Relaxed structures: amorphous Hf75Si25 oxynitride with 16% N

A learned potential made each cell by melting and quenching, and DFT then relaxed it at 0 K.

A cell of the glass, with its volume free (Hf26N10O55Si9), relaxed in r2SCAN+rVV10:
100
Lattice="10.9359 0 0 0 10.9359 0 0 0 10.9359" pbc="T T T"
O 2.3 6.152 0.061
Hf 10.673 2.864 0.154
N 6.57 2.222 0.332
O 3.137 0.262 0.489
O 2.15 8.966 0.819
Si 6.823 0.625 0.854
Hf 7.249 4.212 0.851
Hf 4.16 9.388 0.966
O 5.197 4.349 1.23
O 6.486 8.999 1.236
Hf 3.604 5.605 1.399
O 5.282 0.289 1.51
Hf 4.34 2.381 1.473
O 9.118 3.157 1.584
O 4.647 7.363 1.704
O 10.412 10.27 1.797
Hf 1.549 10.904 1.759
O 0.454 1.747 1.937
O 2.869 3.724 1.946
N 7.822 0.197 2.146
O 7.675 5.117 2.518
Si 7.221 9.571 2.611
O 0.398 4.638 2.739
O 3.045 1.315 2.8
O 8.294 8.445 2.95
N 3.472 9.52 3.049
Hf 9.449 1.184 3.108
O 1.05 7.972 3.09
O 5.499 2.272 3.247
O 3.07 6.245 3.243
Hf 1.587 2.938 3.387
Hf 9.273 4.404 3.42
Hf 10.14 8.908 3.433
Hf 4.423 7.724 3.693
O 5.976 9.582 3.69
Hf 4.651 0.281 3.853
O 9.939 6.433 3.896
Si 2.031 9.093 3.87
N 1.084 10.456 3.943
Hf 1.129 6.058 4.014
N 8.192 2.419 4.201
O 10.587 2.667 4.197
O 9.29 10.592 4.407
Si 6.551 2.475 4.556
O 2.055 4.442 4.782
O 2.207 2.11 5.122
O 2.599 8.163 5.102
O 5.333 7.032 5.255
O 10.302 8.47 5.329
O 5.831 1.197 5.384
O 6.378 3.743 5.532
O 9.107 4.645 5.485
O 3.71 10.856 5.603
Hf 1.676 0.324 6.008
O 0.619 6.312 6.025
Hf 9.582 6.581 5.956
Hf 9.567 2.654 6.1
O 10.751 0.958 6.25
Hf 9.729 10.103 6.48
Hf 2.161 3.483 6.607
Si 4.872 6.949 6.81
O 8.429 0.886 6.869
O 0.239 3.497 6.948
O 0.858 9.644 6.928
O 3.333 6.411 6.992
O 8.699 8.229 7.021
Hf 4.5 1.224 7.097
O 4.256 3.337 7.106
Hf 1.762 7.748 7.116
O 4.943 8.485 7.402
Hf 6.125 4.05 7.481
O 5.937 5.977 7.529
N 2.421 1.548 7.601
O 9.119 5.895 7.995
O 8.403 3.353 8.08
N 6.118 1.786 8.392
O 0.357 7.291 8.526
O 4.086 10.767 8.527
Si 4.201 9.131 8.712
O 9.402 10.069 8.669
Hf 8.039 1.097 8.758
Hf 9.291 7.822 8.876
N 2.652 8.501 8.862
Si 9.093 4.598 8.986
O 5.896 4.122 9.562
Hf 2.406 1.069 9.65
O 10.494 4.212 9.666
Si 5.643 2.556 9.83
O 7.677 7.931 9.982
N 5.097 8.938 10.114
O 9.502 1.521 10.182
O 4.114 2.264 10.295
O 8.229 5.03 10.294
Hf 1.432 7.778 10.294
O 1.559 2.605 10.447
N 7.411 10.66 10.393
O 0.781 0.042 10.499
Si 6.709 9.07 10.521
O 10.365 8.424 10.62
Hf 9.86 10.369 10.727

A cell of the glass, with its volume free (Hf26N10O53Si8), relaxed in r2SCAN+rVV10:
97
Lattice="10.7078 0 0 0 10.7078 0 0 0 10.7078" pbc="T T T"
O 1.688 9.54 0.009
O 2.765 3.53 0.127
O 2.661 6.462 0.3
Hf 3.824 9.332 0.316
N 7.875 7.121 0.586
N 10.186 0.432 0.722
Hf 6.277 3.893 0.733
O 10.478 6.251 0.763
Hf 8.726 9.606 0.796
O 7.664 0.696 1.01
O 5.236 2.242 0.978
O 0.118 2.95 1.038
O 5.225 10.406 1.244
O 8.171 3.935 1.539
O 5.046 7.551 1.451
O 2.368 1.166 1.613
Si 6.685 7.54 1.731
Hf 9.127 1.911 1.758
Hf 9.024 5.806 1.945
O 2.833 8.981 2.017
Hf 1.127 10.354 2.036
Hf 3.559 2.614 2.063
Hf 3.446 6.103 2.1
O 10.235 8.959 2.123
O 4.893 4.556 2.201
N 7.395 8.957 2.457
O 2.398 4.276 2.582
O 6.923 6.186 2.692
O 1.861 6.939 3.046
Hf 6.287 10.599 3.021
O 10.53 4.956 3.23
O 10.145 0.743 3.292
N 7.485 1.543 3.332
Si 1.165 4.155 3.635
O 9.232 7.105 3.598
Hf 9.109 9.202 3.845
O 3.913 1.905 3.943
Hf 3.099 8.6 3.944
O 1.091 2.603 4.086
O 4.206 6.669 4.09
N 1.539 9.896 4.077
N 4.617 9.96 4.145
Hf 5.91 5.516 4.3
Hf 0.37 6.773 4.463
Si 10.539 1.704 4.589
Si 7.771 2.45 4.691
O 9.364 2.838 4.681
O 6.738 3.723 4.731
Si 3.971 0.593 4.937
O 1.645 5.063 4.884
O 7.504 9.949 4.899
O 4.453 4.506 5.509
O 6.965 6.557 5.524
N 10.091 8.509 5.529
O 2.114 7.685 5.703
O 10.683 0.807 5.891
O 5.253 0.995 5.911
O 10.152 5.843 6.021
Hf 1.001 9.777 6.029
O 2.855 0.403 6.149
Hf 3.047 5.841 6.106
O 7.485 1.958 6.255
Hf 5.345 2.958 6.421
Hf 8.62 7.222 6.385
Hf 6.578 10.171 6.692
O 5.128 8.823 7.068
O 1.937 4.82 7.402
O 7.933 8.869 7.421
O 3.861 2.637 7.708
O 6.367 4.088 7.745
O 9.396 3.712 7.932
Hf 10.643 5.194 7.909
N 4.166 6.085 7.891
O 1.458 10.209 8.014
Hf 2.921 0.975 8.249
Hf 8.085 2.326 8.219
O 9.175 6.572 8.232
Si 4.971 7.658 8.194
O 6.495 0.779 8.268
Si 5.658 5.348 8.514
N 6.434 6.825 8.531
O 9.302 0.89 8.633
O 1.226 6.682 8.897
Hf 8.019 7.866 9.335
Hf 2.712 5.209 9.385
O 4.172 8.243 9.448
O 1.432 1.692 9.534
Hf 0.074 10.67 9.51
O 0.83 4.255 9.578
O 4.126 0.265 9.653
N 9.878 8.81 9.888
O 7.131 2.644 10.016
O 5.149 4.813 9.992
O 7.089 9.554 10.087
Hf 6.154 0.717 10.306
Hf 0.762 7.63 10.547
Si 1.205 3.004 10.558

A cell of the glass, with its volume free (Hf25N10O53Si9), relaxed in r2SCAN+rVV10:
97
Lattice="10.6283 0 0 0 10.6283 0 0 0 10.6283" pbc="T T T"
N 4.056 1.914 0.04
O 6.759 1.468 0.236
O 8.422 7.068 0.409
O 10.221 10.325 0.472
Hf 4.445 6.53 0.748
N 9.774 4.505 1.137
Hf 3.274 3.521 1.214
O 5.308 10.366 1.202
O 5.76 7.974 1.409
O 9.486 2.046 1.499
O 2.437 10.433 1.55
O 1.382 3.127 1.805
O 3.342 7.891 1.834
O 2.869 5.39 1.98
Si 8.817 3.414 2.124
N 7.174 3.279 2.211
O 5.843 5.663 2.18
Hf 7.49 7.35 2.159
Hf 9.534 0.098 2.273
Hf 6.01 1.371 2.373
O 8.889 8.769 2.416
O 4.717 3.15 2.662
Hf 0.538 4.714 2.742
O 0.47 6.708 2.717
Si 5.992 4.218 2.905
Hf 4.842 8.84 3.092
Si 1.99 10.294 3.079
O 7.723 0.722 3.159
O 0.488 9.659 3.171
Hf 2.425 6.966 3.412
O 8.525 6.306 3.541
O 9.48 3.908 3.637
N 5.049 0.152 3.768
O 2.152 1.08 3.783
O 6.633 8.346 3.885
O 2.808 9.177 3.949
O 10.087 1.255 4.018
Hf 10.044 7.968 4.057
O 1.833 5.013 4.392
O 6.254 4.342 4.504
N 4.144 7.236 4.504
Hf 8.142 5.104 5.148
O 9.066 9.561 5.094
Hf 8.489 1.026 5.233
N 1.088 7.536 5.226
Hf 0.998 1.398 5.355
Si 5.198 0.199 5.455
Si 4.845 6.329 5.709
Si 2.441 4.491 5.844
O 6.505 6.451 5.811
O 9.079 7.08 5.787
Hf 7.471 8.471 5.771
O 6.805 10.546 5.814
O 4.763 1.663 5.918
O 7.764 2.987 5.867
O 1.942 2.97 5.964
N 4.116 4.8 6.036
Hf 2.561 8.605 6.134
O 4.463 9.629 6.373
Hf 5.64 3.277 6.546
O 1.555 10.406 6.485
N 9.924 1.447 6.701
O 9.463 4.731 6.662
Hf 0.069 6.454 7.025
O 1.813 5.297 7.133
O 4.166 7.129 7.107
O 6.982 8.481 7.662
O 1.543 7.844 7.837
Hf 8.844 3.054 7.925
O 6.832 2.215 8.013
O 5.885 4.772 8.004
Hf 0.259 0.371 8.168
N 4.109 3.105 8.221
Hf 5.202 8.509 8.327
Hf 3.984 5.251 8.392
O 9.751 9.507 8.365
O 9.707 6.888 8.682
O 2.191 0.931 9.113
O 10.383 4.211 9.067
O 9.891 1.747 9.269
Si 3.097 2.338 9.275
Si 2 7.755 9.428
O 3.196 8.909 9.391
O 5.34 10.297 9.351
Hf 6.023 3.106 9.617
N 7.813 4.021 9.577
O 5.227 6.969 9.551
O 2.768 6.367 9.785
O 2.065 3.41 10.001
Hf 9.064 5.447 10.01
Hf 9.504 8.7 10.151
O 0.808 8.06 10.42
O 7.648 9.568 10.538
Si 6.428 10.541 10.546
Hf 0.126 2.956 10.623
O 4.575 4.579 10.551
Hf 3.512 10.556 10.594

A cell of the glass, with its volume free (Hf26N10O53Si8), relaxed in r2SCAN+rVV10:
97
Lattice="10.6455 0 0 0 10.6455 0 0 0 10.6455" pbc="T T T"
Hf 5.439 7.019 0.081
Hf 5.824 10.249 0.234
Hf 10.374 3.564 0.421
Hf 2.446 9.621 0.493
N 3.936 0.891 0.646
O 7.158 5.66 0.633
O 1.763 2.963 0.844
O 7.867 10.308 0.867
Hf 9.768 0.304 0.967
O 6.74 2.991 0.981
O 9.303 7.06 1.053
O 4.254 6.102 1.222
O 1.505 7.893 1.334
O 6.292 8.379 1.253
Hf 2.774 4.796 1.368
O 0.689 5.281 1.387
O 1.241 0.117 1.553
Si 7.295 4.343 1.685
Hf 5.143 2.202 1.842
O 10.402 2.05 2.088
N 8.923 4.248 2.132
O 3.591 9.037 2.204
N 5.859 0.209 2.253
Hf 1.957 1.802 2.546
O 3.524 3.197 2.469
Hf 7.495 9.381 2.701
O 9.516 9.813 2.663
O 6.233 4.588 2.932
Hf 9.532 6.209 2.888
Si 4.503 10.129 2.959
O 2.472 5.58 3.23
Hf 2.143 7.769 3.297
O 8.314 7.637 3.531
O 3.455 0.615 3.602
Hf 9.865 3.125 3.737
O 5.669 2.297 3.971
N 0.331 7.08 4.054
O 1.424 9.429 4.236
N 1.176 2.631 4.298
O 5.315 9.569 4.285
Si 5.738 3.934 4.394
Hf 9.956 8.945 4.488
N 3.694 7.244 4.595
O 9.468 4.982 4.697
Si 3.281 5.596 4.71
O 7.907 9.923 4.717
O 8.665 2.289 4.981
N 4.286 4.364 5.047
O 10.304 0.141 5.33
Hf 4.794 0.94 5.351
O 6.884 4.132 5.485
Hf 1.713 0.247 5.682
O 3.196 1.836 5.894
Hf 4.786 8.255 5.852
N 2.115 5.461 6.014
Hf 0.152 6.141 6.002
Hf 8.449 0.597 6.084
Hf 1.839 3.318 6.165
N 3.786 10.02 6.301
O 9.864 7.982 6.352
Hf 8.518 3.908 6.532
O 6.323 1.028 6.726
O 10.577 4.178 6.728
O 6.286 7.404 6.887
O 0.986 1.644 7.089
O 1.394 9.636 7.221
O 3.613 7.703 7.539
O 8.696 2.202 7.573
O 7.833 5.354 7.707
O 9.252 10.316 7.654
Hf 2.724 5.994 8.022
Si 6.605 6.34 8.043
O 0.827 6.674 7.958
O 3.281 3.815 8.159
Hf 10.471 8.759 8.198
Hf 3.175 9.613 8.21
Si 5.807 1.426 8.263
O 4.222 1.042 8.435
O 5.892 3.051 8.41
Hf 10.2 1.353 8.641
N 5.146 5.711 8.811
Si 4.754 4.075 8.973
O 6.616 0.561 9.325
O 0.812 2.821 9.349
O 7.206 7.132 9.425
O 9.575 7.511 9.447
O 2.133 0.242 9.495
O 1.671 8.423 9.546
Hf 2.771 2.108 9.747
O 10.347 10.256 9.844
O 9.526 5.136 10.047
O 2.251 5.623 10.015
O 4.416 8.886 10.024
Si 8.525 6.46 10.341
O 9.311 1.952 10.414
O 4.236 3.564 10.469
Hf 0.639 6.78 10.487

A cell of the glass, with its volume free (Hf25N10O53Si9), relaxed in r2SCAN+rVV10:
97
Lattice="10.7163 0 0 0 10.7163 0 0 0 10.7163" pbc="T T T"
Hf 1.769 9.876 0.018
O 5.035 1.119 0.488
O 3.657 3.28 0.459
O 8.166 6.416 0.586
O 0.758 2.597 0.784
Si 0.813 4.305 0.799
Hf 4.367 7.377 0.925
Hf 7.975 4.399 1.147
O 8.382 2.312 1.439
Hf 10.02 7.055 1.365
O 5.384 9.072 1.403
Hf 7.439 8.898 1.548
N 10.127 4.887 1.582
O 5.674 6.165 1.64
O 0.823 8.753 1.615
O 10.068 0.629 1.82
O 2.711 10.685 1.755
Si 3.305 3.73 2.032
N 1.962 4.726 2.009
Hf 4.761 0.109 2.105
Si 8.602 1.031 2.489
N 7.266 10.714 2.48
Hf 1.249 1.136 2.604
O 9.159 8.536 2.566
O 3.316 7.898 2.784
O 2.979 2.349 2.895
O 4.476 4.37 2.97
O 7.441 4.538 3.16
O 7.039 7.613 3.214
O 5.399 1.56 3.346
N 10.623 6.737 3.533
Hf 1.027 8.496 3.55
O 0.421 2.633 3.632
Hf 0.564 4.833 3.593
Hf 6.003 5.903 3.561
O 0.734 10.542 4.023
O 4.826 9.807 4.066
N 8.818 1.267 4.213
Si 3.984 8.421 4.19
Hf 8.687 7.552 4.43
Hf 6.68 0.588 4.55
Hf 4.677 2.995 4.552
Si 10.015 2.38 4.786
O 9.602 3.96 4.894
O 4.801 7.211 4.893
O 2.564 8.569 5.035
O 1.901 4.615 5.111
O 6.605 2.494 5.243
O 10.376 8.554 5.225
O 7.857 9.45 5.287
O 5.5 4.712 5.379
N 7.461 6.259 5.49
Hf 7.688 4.227 5.566
Hf 9.854 10.412 5.667
O 4 1.8 5.854
O 10.607 1.608 6.068
O 6.154 0.103 6.538
Hf 5.44 6.353 6.724
Si 7.219 9.591 6.879
Hf 2.029 8.647 7.047
Hf 1.925 4.542 7.065
O 0.359 10.006 7.195
O 2.761 10.532 7.182
O 8.252 3.663 7.385
O 1.698 6.623 7.544
O 8.616 10.153 7.519
Hf 4.301 0.965 7.613
O 2.195 2.643 7.639
O 3.95 5.053 7.561
N 6.504 8.244 7.572
O 10.714 4.49 7.657
O 3.95 7.962 7.714
Hf 1.192 1.017 8.173
O 9.101 7.393 8.202
Si 9.55 3.636 8.357
O 6.337 5.66 8.413
O 10.188 2.115 8.613
Si 5.174 8.666 8.584
O 5.026 10.22 8.82
O 1.389 8.768 8.946
O 4.68 2.519 8.98
Hf 9.872 9.062 9.014
Hf 4.95 4.552 9.446
Hf 7.595 7.136 9.379
Hf 1.876 6.71 9.567
N 2.712 0.855 9.703
O 5.565 7.804 9.92
N 0.068 0.064 9.954
O 9.11 3.735 9.97
O 1.256 4.835 10.056
Si 3.916 1.853 10.325
O 3.72 5.886 10.288
O 0.08 7.265 10.295
N 8.309 8.9 10.374
Hf 9.858 1.778 10.658
O 6.422 4.173 10.683
O 2.832 8.184 10.679

A cell of the glass, with its volume free (Hf26N10O53Si8), relaxed in r2SCAN+rVV10:
97
Lattice="10.535 0 0 0 10.535 0 0 0 10.535" pbc="T T T"
Hf 2.46 1.163 0.071
O 7.152 5.223 0.098
O 2.369 5.735 0.105
O 9.862 4.87 0.227
O 9.582 9.734 0.153
Si 3.183 7.122 0.298
Hf 5.914 3.562 0.725
O 4.705 6.899 0.779
O 7.173 8.069 0.943
O 1.603 9.915 0.911
Si 8.988 0.446 1.025
Si 8.449 4.855 1.003
O 7.288 0.318 1.123
Hf 0.34 6.349 1.478
O 7.97 3.488 1.722
O 5.248 1.909 1.802
O 2.494 7.499 1.828
O 2.494 1.738 1.993
O 8.734 6.056 2.044
Si 1.536 8.887 2.186
O 4.959 4.5 2.277
N 0.026 8.147 2.323
N 9.647 0.827 2.576
Hf 7.356 7.467 2.751
O 0.357 3.097 3.042
Hf 4.07 6.306 3.044
Hf 3.902 2.886 3.08
O 2.697 4.681 3.13
Hf 5.941 0.4 3.235
O 4.846 9.213 3.165
O 0.324 5.45 3.31
Hf 1.071 1.131 3.377
Hf 8.841 2.687 3.46
O 7.442 9.365 3.562
N 1.857 9.615 3.634
O 5.89 6.615 3.752
Si 1.321 4.181 3.914
O 7.017 2.084 4.015
O 4.153 0.995 4.138
O 8.719 7.384 4.236
O 7.711 4.429 4.349
Hf 10.243 8.917 4.298
O 2.226 2.678 4.461
O 4.89 3.283 4.814
Hf 3.655 9.351 4.817
Hf 9.441 5.662 4.909
N 3.438 7.019 4.881
O 0.241 0.354 5.091
O 9.666 3.385 5.222
Si 6.54 3.5 5.206
Si 7.279 9.259 5.208
O 0.456 7.462 5.31
N 6.204 10.507 5.441
O 1.145 4.811 5.467
O 8.783 9.497 5.802
Hf 3.533 1.985 6.125
O 6.107 4.869 6.158
O 6.922 7.986 6.215
N 2.83 0.054 6.331
Hf 5.174 6.681 6.312
Hf 1.914 6.668 6.527
N 6.783 2.544 6.691
O 4.471 8.585 6.674
O 9.31 5.947 6.804
Si 6.365 0.884 6.88
Hf 0.871 0.332 7.004
O 1.713 2.318 6.962
Hf 0.128 3.562 6.951
O 9.944 1.683 7.474
O 3.58 5.976 7.467
O 4.885 0.8 7.634
O 4.015 3.38 7.584
O 1.838 8.408 7.568
Hf 8.217 8.918 7.743
N 1.037 5.223 8.043
O 10.093 9.478 8.013
Hf 5.829 4.001 8.084
Hf 3.625 9.578 8.144
N 7.408 0.238 8.156
O 5.955 6.107 8.258
O 9.054 3.96 8.376
Hf 8.46 2.083 8.747
Hf 9.745 5.831 8.796
O 1.765 0.138 8.943
Hf 2.794 4.503 8.954
O 8.254 7.366 8.984
O 5.693 8.953 9.157
N 6.527 2.448 9.581
Hf 0.637 9.05 9.677
O 2.095 2.886 9.816
O 2.899 8.31 9.818
Hf 6.126 0.4 9.92
O 4.692 4.356 9.895
Hf 6.337 7.208 9.924
O 4.153 0.368 10.095
O 0.212 7.162 10.095
O 9.256 1.668 10.476
